Relaxed crystal structures

TiBeSi (P63/mmc), relaxed in r2SCAN:
{"group": "P6_3/mmc", "cell": {"a": 3.668, "c": 6.476}, "sites": [["Ti", "2a", 0, 0, 0], ["Be", "2c", "1/3", "2/3", 0.25], ["Si", "2d", "1/3", "2/3", 0.75]]}

HfBeSi (P63/mmc), relaxed in PBEsol:
{"group": "P6_3/mmc", "cell": {"a": 3.687, "c": 7.034}, "sites": [["Hf", "2a", 0, 0, 0], ["Be", "2c", "1/3", "2/3", 0.25], ["Si", "2d", "1/3", "2/3", 0.75]]}

ThBeSi (P63/mmc), relaxed in r2SCAN:
{"group": "P6_3/mmc", "cell": {"a": 3.925, "c": 8.578}, "sites": [["Th", "2a", 0, 0, 0], ["Be", "2c", "1/3", "2/3", 0.25], ["Si", "2d", "1/3", "2/3", 0.75]]}

YAlSi (P63/mmc), relaxed in r2SCAN:
{"group": "P6_3/mmc", "cell": {"a": 4.157, "c": 8.077}, "sites": [["Y", "2a", 0, 0, 0], ["Al", "2c", "1/3", "2/3", 0.25], ["Si", "2d", "1/3", "2/3", 0.75]]}

LaAlSi (P63/mmc), relaxed in r2SCAN:
{"group": "P6_3/mmc", "cell": {"a": 4.235, "c": 8.923}, "sites": [["La", "2a", 0, 0, 0], ["Al", "2c", "1/3", "2/3", 0.25], ["Si", "2d", "1/3", "2/3", 0.75]]}

ThZnSi (P63/mmc), relaxed in r2SCAN:
{"group": "P6_3/mmc", "cell": {"a": 4.126, "c": 8.534}, "sites": [["Th", "2a", 0, 0, 0], ["Zn", "2c", "1/3", "2/3", 0.25], ["Si", "2d", "1/3", "2/3", 0.75]]}
